Relaxed crystal structures

CaZn2Sb2 (P-3m1), relaxed in r2SCAN+rVV10:
{"group": "P-3m1", "cell": {"a": 4.42, "c": 7.414}, "sites": [["Ca", "1a", 0, 0, 0], ["Zn", "2d", "1/3", "2/3", 0.3683], ["Sb", "2d", "1/3", "2/3", 0.7421]]}

BaZn2Sb2 (Pnma), relaxed in r2SCAN+rVV10:
{"group": "Pnma", "cell": {"a": 10.521, "b": 4.495, "c": 11.581}, "sites": [["Ba", "4c", 0.2452, 0.25, 0.3225], ["Zn", "4c", 0.0517, 0.25, 0.62], ["Zn", "4c", 0.0975, 0.25, 0.0488], ["Sb", "4c", 0.4761, 0.25, 0.6614], ["Sb", "4c", 0.3501, 0.25, 0.0372]]}

Ca2CdSb2 (Pnma), relaxed in r2SCAN+rVV10:
{"group": "Pnma", "cell": {"a": 7.264, "b": 4.609, "c": 17.491}, "sites": [["Ca", "4c", 0.7759, 0.75, 0.4465], ["Ca", "4c", 0.9636, 0.75, 0.2273], ["Cd", "4c", 0.1361, 0.25, 0.3487], ["Sb", "4c", 0.7438, 0.25, 0.3165], ["Sb", "4c", 0.2544, 0.75, 0.429]]}

Li2BaSb2 (I4/mmm), relaxed in r2SCAN+rVV10:
{"group": "I4/mmm", "cell": {"a": 4.794, "c": 11.654}, "sites": [["Ba", "2a", 0, 0, 0], ["Li", "4d", 0, 0.5, 0.25], ["Sb", "4e", 0, 0, 0.3769]]}

Na2CaSb2 (P4/mbm), relaxed in r2SCAN+rVV10:
{"group": "P4/mbm", "cell": {"a": 7.926, "c": 4.915}, "sites": [["Ca", "2a", 0, 0, 0], ["Na", "4h", 0.3426, 0.8426, 0.5], ["Sb", "4g", 0.1296, 0.6296, 0]]}

Li2SrSb2 (P4/nmm), relaxed in r2SCAN+rVV10:
{"group": "P4/nmm", "origin": 2, "cell": {"a": 4.557, "c": 11.854}, "sites": [["Li", "2a", 0.75, 0.25, 0], ["Li", "2c", 0.25, 0.25, 0.3617], ["Sr", "2c", 0.25, 0.25, 0.7557], ["Sb", "2b", 0.75, 0.25, 0.5], ["Sb", "2c", 0.25, 0.25, 0.1403]]}

Na2BaSb2 (I4/mmm), relaxed in r2SCAN+rVV10:
{"group": "I4/mmm", "cell": {"a": 4.941, "c": 13.259}, "sites": [["Ba", "2a", 0, 0, 0], ["Na", "4d", 0, 0.5, 0.25], ["Sb", "4e", 0, 0, 0.3926]]}

Na2RaSb2 (I4/mmm), relaxed in r2SCAN+rVV10:
{"group": "I4/mmm", "cell": {"a": 5.038, "c": 13.172}, "sites": [["Ra", "2a", 0, 0, 0], ["Na", "4d", 0, 0.5, 0.25], ["Sb", "4e", 0, 0, 0.3909]]}

Ba2ZnSb2 (Ibam), relaxed in r2SCAN+rVV10:
{"group": "Ibam", "cell": {"a": 7.197, "b": 14.161, "c": 6.967}, "sites": [["Ba", "8j", 0.2038, 0.3632, 0], ["Zn", "4a", 0, 0, 0.25], ["Sb", "8j", 0.2054, 0.1104, 0]]}

Na2MgSb2 (P4/mbm), relaxed in r2SCAN:
{"group": "P4/mbm", "cell": {"a": 7.468, "c": 5.027}, "sites": [["Mg", "2a", 0, 0, 0], ["Na", "4h", 0.3369, 0.8369, 0.5], ["Sb", "4g", 0.1373, 0.6373, 0]]}
